Relaxed structures from a DFT study of an N dangling bond (backed by three Ga) near the interface of Al2O3 on GaN(0001)

They can include metastable forms and reference structures, such as a clean host or a free molecule. Learned potentials proposed many of the starting structures, and made any amorphous part.

A reaction's end (Al52Ga75H5N75O79, charge +1), relaxed in HSE06:
286
Lattice="11.4785 0 0 -0.4415 11.47 0 -0.3313 -0.3754 23.6772" pbc="T T T"
N 7.858 5.504 0.039
N 0.785 10.088 0.025
N 8.73 2.456 0.12
N 2.518 4.007 0.081
N 10.944 4.785 0.122
N 6.96 8.564 0.145
N 0.327 1.69 0.197
N 4.747 6.265 0.173
N 3.903 9.353 0.237
N 6.547 0.179 0.29
N 1.681 7.062 0.259
N 10.042 7.835 0.289
N 9.141 10.89 0.274
Ga 5.157 1.496 0.7
Ga 2.139 2.206 0.726
Ga 7.349 3.745 0.683
Ga 10.465 3.013 0.778
Ga 4.303 4.47 0.761
Ga 1.212 5.243 0.809
Ga 9.573 6.007 0.808
Ga 6.555 6.756 0.778
Ga 0.336 8.356 0.838
Ga 2.53 10.627 0.761
Ga 10.954 11.339 0.796
Ga 8.318 0.741 0.895
Ga 3.474 7.552 0.853
Ga 8.685 9.085 0.89
Ga 5.677 9.824 0.862
N 5.182 1.447 2.674
N 2.108 2.207 2.682
N 10.498 2.977 2.724
N 7.392 3.734 2.675
N 4.303 4.493 2.716
N 1.223 5.266 2.745
N 6.529 6.793 2.732
N 2.536 10.627 2.713
N 10.951 11.377 2.735
N 8.294 0.698 2.805
N 9.611 6.019 2.752
N 3.434 7.561 2.774
N 0.352 8.335 2.768
N 8.722 9.095 2.808
N 5.649 9.858 2.782
Ga 5.638 3.222 3.343
Ga 6.508 0.191 3.384
Ga 3.427 0.941 3.355
Ga 0.347 1.7 3.366
Ga 8.726 2.495 3.386
Ga 2.545 3.983 3.371
Ga 10.939 4.753 3.394
Ga 7.839 5.504 3.365
Ga 4.764 6.274 3.371
Ga 1.666 7.045 3.405
Ga 10.057 7.806 3.395
Ga 6.959 8.57 3.419
Ga 3.865 9.359 3.384
Ga 0.79 10.116 3.409
Ga 9.183 10.884 3.414
N 6.518 0.186 5.325
N 3.423 0.94 5.307
N 0.346 1.695 5.319
N 8.74 2.476 5.333
N 5.643 3.228 5.297
N 2.539 3.987 5.323
N 10.943 4.752 5.343
N 7.849 5.52 5.312
N 4.76 6.292 5.317
N 1.662 7.045 5.346
N 10.064 7.81 5.341
N 3.865 9.36 5.329
N 0.783 10.109 5.347
N 6.969 8.59 5.354
N 9.187 10.883 5.353
Ga 4.314 4.502 5.932
Ga 11.392 -0.08 6
Ga 8.291 0.686 5.966
Ga 5.185 1.453 5.954
Ga 2.102 2.205 5.978
Ga 10.51 2.967 5.985
Ga 7.406 3.742 5.957
Ga 1.224 5.263 5.994
Ga 9.612 6.026 5.968
Ga 6.532 6.796 5.955
Ga 3.432 7.569 5.956
Ga 0.344 8.324 5.992
Ga 8.749 9.094 5.98
Ga 5.635 9.872 5.963
Ga 2.543 10.633 5.979
N 8.297 0.675 7.915
N 5.175 1.457 7.896
N 2.097 2.206 7.936
N 10.521 2.956 7.942
N 7.415 3.744 7.901
N 4.313 4.514 7.872
N 9.611 6.025 7.916
N 6.544 6.815 7.894
N 3.428 7.576 7.902
N 0.35 8.318 7.942
N 8.771 9.095 7.925
N 5.635 9.885 7.907
N 2.534 10.634 7.924
N -0.071 -0.09 7.952
N 1.219 5.264 7.961
Ga 6.514 0.21 8.547
Ga 8.739 2.458 8.539
Ga 5.637 3.241 8.504
Ga 2.572 3.983 8.545
Ga 4.771 6.302 8.486
Ga 6.984 8.618 8.506
Ga 3.864 9.367 8.534
Ga 3.423 0.938 8.581
Ga 0.351 1.675 8.63
Ga 10.907 4.752 8.578
Ga 7.847 5.53 8.555
Ga 1.678 7.059 8.574
Ga 10.069 7.792 8.584
Ga 0.792 10.088 8.613
Ga 9.197 10.885 8.578
N 5.636 3.267 10.428
N 4.788 6.323 10.408
N 7 8.668 10.436
N 6.492 0.259 10.492
N 3.399 0.938 10.536
N 8.743 2.464 10.474
N 2.603 3.986 10.507
N 7.822 5.537 10.515
N 10.076 7.759 10.538
N 3.855 9.382 10.473
N 9.222 10.895 10.526
N 0.349 1.645 10.628
N 10.88 4.75 10.551
N 1.701 7.035 10.559
N 0.806 10.027 10.578
Ga 7.396 3.726 11.048
Ga 1.225 5.224 11.003
Ga 5.643 9.927 11.022
Ga 10.475 2.936 11.138
Ga 4.38 4.564 11.072
Ga 6.521 6.873 11.052
Ga 3.495 7.59 11.072
Ga 8.781 9.117 11.082
Ga 8.282 0.682 11.164
Ga 5.152 1.532 11.153
Ga 2.125 2.226 11.203
Ga 0.345 8.245 11.246
Ga 2.543 10.624 11.195
Ga 9.54 6.025 11.261
Ga -0.505 11.282 11.29
H 8.316 0.655 12.705
O 1.083 5.048 12.837
O 6.61 7.382 12.82
O 5.379 9.984 12.839
O 4.806 1.951 12.924
O 7.321 3.388 12.877
O 4.755 4.778 12.926
O 3.898 7.498 12.87
O 9.094 8.976 12.916
O 1.826 2.486 13.046
O 10.389 3.018 13.078
O 9.047 6.145 13.13
O -0.229 10.731 13.094
O 2.578 10.859 13.086
O 0.236 7.878 13.168
Al 8.164 7.684 13.645
Al 5.606 3.312 13.734
Al 0.493 3.608 13.785
Al 5.324 8.366 13.757
Al 8.725 2.908 13.883
Al 4.024 6.078 13.916
Al 0.829 6.393 13.934
Al 4.208 10.874 13.87
Al 10.59 9.228 14.049
Al 1.148 11.169 14.299
Al 2.815 2.444 14.528
O 8.665 1.337 14.757
O -0.299 5.257 14.835
O 2.42 6.21 14.765
O 6.985 8.616 14.841
Al 9.333 5.742 14.902
O 4.255 9.394 14.885
O 5.533 0.464 14.958
O 4.12 3.591 15.012
O 5.088 6.871 15.054
O 9.653 7.622 15.108
O 0.42 0.802 15.175
O 3.016 0.802 15.219
O 6.656 2.972 15.222
O 8.984 4.021 15.189
O 0.736 9.663 15.242
O 9.462 10.246 15.215
Al 10.152 0.503 15.369
O 1.329 3.173 15.371
Al 7.021 1.162 15.558
O 7.531 5.934 15.663
Al 7.979 9.635 15.926
Al 6.517 7.321 16.104
Al 7.469 4.214 16.29
Al 4.48 0.867 16.409
Al 2.397 6.459 16.518
Al 4.063 9.083 16.542
O 7.256 11.086 16.537
Al 0.627 1.964 16.642
Al -0.184 5.036 16.631
Al 4.35 3.951 16.738
O 2.568 8.196 16.839
O 10.339 1.399 16.868
Al 0.988 9.136 16.89
O 9.722 5.832 16.991
O 0.747 6.429 16.964
Al 9.636 7.616 17.006
O 7.983 8.279 17.08
O 6.119 1.404 17.168
O 3.814 2.358 17.297
O 5.324 8.06 17.331
O 3.933 10.718 17.278
O 5.927 4.506 17.38
O 3.243 5.21 17.427
O -0.046 3.526 17.522
O 10.798 8.893 17.457
O 8.508 3.809 17.778
Al 7.143 0.367 18.046
Al 9.574 2.452 18.024
O 1.52 1.389 18.157
O 1.595 9.879 18.486
Al 9.059 5.35 18.698
O 8.476 1.185 18.753
Al 3.3 2.305 18.984
O 9.717 7.26 19.034
Al 5.064 7.683 19.045
Al 4.016 10.629 19.043
Al 10.241 9.257 19.145
Al 1.499 -0.028 19.227
Al 5.893 4.64 19.2
O 5.836 10.788 19.203
O -0.648 10.986 19.345
Al 0.299 3.462 19.395
O 2.129 3.674 19.356
Al 2.93 5.316 19.374
O 4.649 6.02 19.426
O 3.759 8.858 19.425
O 8.653 10.121 19.355
O 10.557 2.18 19.514
O 10.701 4.962 19.459
O 1.693 6.66 19.493
O 3.454 0.546 19.609
Al 9.841 0.489 19.676
O 4.812 3.269 19.688
O 7.535 5.211 19.71
Al 1.95 8.46 19.661
Al -0.186 6.664 19.823
Al 7.075 9.694 19.834
O 6.479 8.101 19.936
O 0.138 8.516 20.116
O 1.587 -0.262 21.142
O 0.523 3.626 21.313
O 3.052 5.129 21.305
O 9.291 0.624 21.407
O 6.682 1.988 21.384
O 3.371 2.287 21.53
O 5.814 4.756 21.535
O 2.079 8.74 21.463
O 4.046 10.648 21.511
H 4.941 11.006 21.52
Al 5.237 2.939 21.564
O 8.933 3.84 21.586
O 10.774 6.313 21.561
O 7.163 9.802 21.616
Al 3.092 0.516 21.736
Al 7.602 5.139 21.661
O 8.012 6.932 21.723
O 4.829 7.627 21.749
O 9.987 9.261 21.721
Al 0.456 9.601 21.762
Al 8.315 2.115 21.912
Al 2.215 3.658 21.872
Al 10.586 4.511 21.918
Al 6.63 8.074 21.887
Al 4.485 5.872 21.994
Al 9.623 7.522 22.143
Al 3.668 8.926 22.098
Al 8.725 10.476 22.133
H -0.028 1.304 22.856
H 1.346 6.702 22.919
H 6.375 -0.2 22.966
N 5.248 2.868 23.649
N 3.08 0.519 23.669

A reaction's end (Al52Ga75H5N75O79, charge +1), relaxed in HSE06:
286
Lattice="11.4785 0 0 -0.4415 11.47 0 -0.3313 -0.3754 23.6772" pbc="T T T"
N 7.874 5.509 0.033
N 0.796 10.093 0.033
N 8.74 2.46 0.112
N 2.534 4.005 0.079
N 10.962 4.789 0.115
N 6.969 8.565 0.146
N 6.547 0.172 0.228
N 0.34 1.692 0.193
N 4.758 6.268 0.161
N 1.69 7.066 0.25
N 3.91 9.368 0.183
N 10.053 7.84 0.284
N 9.162 10.894 0.278
Ga 5.163 1.475 0.671
Ga 2.163 2.195 0.711
Ga 7.367 3.76 0.687
Ga 4.323 4.471 0.738
Ga 2.548 10.627 0.744
Ga 10.494 3.019 0.786
Ga 1.233 5.25 0.805
Ga 9.591 6.015 0.804
Ga 6.563 6.763 0.771
Ga 3.486 7.576 0.819
Ga 0.35 8.362 0.835
Ga 5.67 9.827 0.834
Ga 10.973 11.34 0.803
Ga 8.305 0.723 0.86
Ga 8.692 9.087 0.886
N 5.193 1.449 2.651
N 2.119 2.205 2.672
N 10.508 2.978 2.721
N 7.401 3.735 2.665
N 4.32 4.489 2.693
N 1.235 5.267 2.74
N 9.621 6.02 2.748
N 6.538 6.793 2.724
N 2.547 10.626 2.704
N 10.96 11.379 2.739
N 8.294 0.698 2.776
N 3.444 7.565 2.751
N 0.361 8.336 2.765
N 8.729 9.096 2.804
N 5.654 9.859 2.763
Ga 3.439 0.939 3.343
Ga 5.646 3.218 3.335
Ga 6.513 0.189 3.37
Ga 0.361 1.7 3.365
Ga 8.733 2.489 3.374
Ga 2.558 3.98 3.358
Ga 10.95 4.757 3.392
Ga 7.849 5.508 3.361
Ga 4.771 6.276 3.354
Ga 1.68 7.049 3.395
Ga 10.066 7.809 3.393
Ga 6.963 8.573 3.408
Ga 3.874 9.36 3.375
Ga 0.802 10.117 3.405
Ga 9.187 10.887 3.403
N 6.523 0.186 5.313
N 3.431 0.939 5.298
N 0.354 1.696 5.316
N 8.746 2.474 5.323
N 5.649 3.227 5.288
N 2.548 3.986 5.312
N 10.95 4.752 5.339
N 7.855 5.519 5.306
N 4.765 6.291 5.304
N 1.67 7.045 5.339
N 10.069 7.811 5.338
N 6.972 8.59 5.345
N 3.872 9.359 5.321
N 0.79 10.11 5.344
N 9.191 10.885 5.345
Ga 4.321 4.502 5.926
Ga 6.535 6.797 5.948
Ga -0.081 -0.081 5.995
Ga 8.294 0.684 5.962
Ga 5.192 1.45 5.95
Ga 2.112 2.204 5.974
Ga 10.515 2.966 5.98
Ga 7.412 3.741 5.951
Ga 1.233 5.263 5.987
Ga 9.617 6.027 5.965
Ga 3.438 7.569 5.951
Ga 0.352 8.324 5.988
Ga 8.752 9.095 5.975
Ga 5.639 9.872 5.959
Ga 2.551 10.633 5.976
N -0.068 -0.091 7.949
N 8.298 0.674 7.912
N 5.179 1.454 7.894
N 2.103 2.204 7.932
N 10.524 2.954 7.938
N 7.418 3.743 7.895
N 4.317 4.514 7.867
N 9.613 6.024 7.912
N 6.545 6.815 7.889
N 3.432 7.577 7.898
N 0.353 8.317 7.939
N 8.771 9.095 7.921
N 5.636 9.884 7.903
N 2.539 10.634 7.923
N 1.223 5.262 7.956
Ga 8.741 2.457 8.536
Ga 5.64 3.238 8.501
Ga 2.576 3.98 8.543
Ga 4.773 6.302 8.485
Ga 6.983 8.618 8.509
Ga 3.868 9.367 8.539
Ga 6.517 0.205 8.552
Ga 3.427 0.936 8.585
Ga 0.356 1.674 8.628
Ga 10.91 4.752 8.574
Ga 7.848 5.53 8.551
Ga 1.682 7.059 8.572
Ga 10.071 7.792 8.58
Ga 0.797 10.088 8.613
Ga 9.199 10.884 8.575
N 5.636 3.262 10.426
N 4.785 6.324 10.407
N 6.996 8.669 10.44
N 6.493 0.251 10.499
N 3.401 0.935 10.542
N 8.743 2.463 10.471
N 2.602 3.98 10.506
N 10.88 4.75 10.548
N 7.819 5.537 10.512
N 10.075 7.758 10.534
N 3.855 9.381 10.481
N 9.223 10.893 10.523
N 0.352 1.645 10.628
N 1.701 7.034 10.556
N 0.809 10.026 10.579
Ga 7.395 3.725 11.047
Ga 1.226 5.222 10.999
Ga 5.638 9.923 11.049
Ga 10.477 2.936 11.132
Ga 4.38 4.561 11.065
Ga 6.517 6.873 11.057
Ga 3.494 7.589 11.08
Ga 8.779 9.115 11.08
Ga 8.286 0.68 11.163
Ga 5.156 1.527 11.16
Ga 2.127 2.223 11.214
Ga 0.344 8.243 11.242
Ga 2.544 10.623 11.21
Ga 9.538 6.025 11.259
Ga -0.505 11.28 11.29
H 8.329 0.656 12.705
O 1.091 5.041 12.834
O 6.591 7.383 12.823
O 4.822 1.936 12.931
O 7.319 3.386 12.876
O 4.752 4.776 12.916
O 3.881 7.5 12.884
O 9.084 8.969 12.913
O 5.347 9.977 12.869
O 1.829 2.473 13.064
O 10.39 3.016 13.073
O 9.035 6.139 13.126
O -0.237 10.73 13.093
O 2.567 10.859 13.106
O 0.229 7.872 13.163
Al 8.149 7.676 13.643
Al 5.596 3.315 13.729
Al 0.494 3.605 13.785
Al 5.301 8.362 13.792
Al 8.729 2.908 13.871
Al 4.015 6.066 13.916
Al 0.828 6.39 13.928
Al 4.186 10.864 13.918
Al 10.581 9.223 14.046
Al 1.129 11.169 14.31
Al 2.803 2.429 14.563
O 8.646 1.347 14.76
O -0.304 5.251 14.82
O 2.412 6.209 14.766
O 6.97 8.607 14.843
Al 9.327 5.74 14.901
O 5.508 0.462 15.005
O 4.095 3.608 15.002
O 4.256 9.404 14.965
O 5.082 6.851 15.053
O 9.638 7.62 15.103
O 0.385 0.804 15.183
O 6.626 2.984 15.227
O 8.972 4.016 15.183
O 0.716 9.662 15.24
O 9.45 10.24 15.203
O 2.997 0.785 15.263
Al 10.118 0.494 15.38
O 1.308 3.17 15.385
Al 7.001 1.182 15.561
O 7.524 5.936 15.662
Al 7.976 9.616 15.915
Al 6.497 7.315 16.111
Al 7.46 4.22 16.282
Al 4.483 0.835 16.487
Al 2.401 6.477 16.516
O 7.274 11.081 16.519
Al 0.593 1.955 16.644
Al -0.18 5.025 16.613
Al 4.056 9.138 16.648
Al 4.348 3.967 16.722
O 2.558 8.21 16.849
O 10.298 1.367 16.9
Al 0.978 9.141 16.89
O 9.724 5.817 16.967
O 0.751 6.411 16.962
Al 9.62 7.601 17.006
O 7.972 8.273 17.08
O 6.147 1.411 17.191
O 3.831 2.374 17.297
O 5.318 8.043 17.346
O 5.92 4.518 17.378
O 3.247 5.223 17.426
O 10.779 8.885 17.436
O 3.97 10.74 17.449
O -0.092 3.514 17.517
O 8.486 3.819 17.781
Al 7.159 0.323 18.021
Al 9.558 2.471 18.027
O 1.495 1.419 18.151
O 1.555 9.874 18.481
Al 9.062 5.363 18.693
O 8.42 1.219 18.809
Al 3.263 2.307 18.955
O 9.694 7.22 19.006
Al 5.065 7.677 19.061
Al 10.265 9.296 19.111
Al 1.517 -0.017 19.224
Al 5.894 4.651 19.189
O 5.902 10.817 19.249
O 2.132 3.684 19.343
O 8.668 10.139 19.332
Al 4.073 10.647 19.336
O -0.642 11.017 19.314
Al 0.296 3.455 19.387
Al 2.918 5.331 19.364
O 4.652 6.006 19.439
O 3.74 8.812 19.421
O 10.528 2.192 19.525
O 10.7 4.951 19.466
O 1.679 6.649 19.485
O 3.389 0.605 19.6
Al 9.841 0.491 19.654
O 4.873 3.23 19.708
O 7.537 5.196 19.723
Al 1.935 8.454 19.65
Al -0.196 6.666 19.802
O 6.486 8.106 19.937
Al 7.105 9.692 19.856
O 0.111 8.504 20.075
H 6.848 1.859 20.325
O 1.571 -0.269 21.14
O 6.78 2.08 21.265
O 0.533 3.618 21.308
O 3.07 5.109 21.3
O 3.979 10.632 21.317
O 9.311 0.629 21.406
O 2.038 8.67 21.466
O 3.393 2.289 21.55
Al 5.156 3.009 21.584
O 8.963 3.858 21.587
O 5.816 4.767 21.553
O 10.782 6.326 21.551
O 7.239 9.775 21.624
Al 3.156 0.451 21.679
Al 7.609 5.164 21.663
O 8.021 6.941 21.721
O 4.829 7.651 21.741
O 10.024 9.27 21.728
Al 0.475 9.599 21.766
Al 8.481 2.151 21.949
Al 2.222 3.646 21.874
Al 10.62 4.539 21.91
Al 6.628 8.086 21.891
Al 4.481 5.91 21.98
Al 3.662 9.014 22.007
Al 9.634 7.535 22.139
Al 8.766 10.472 22.144
H 6.251 -0.269 22.889
H 0 1.295 22.852
H 1.352 6.721 22.909
N 3.096 0.515 23.648
N 5.289 2.853 23.597
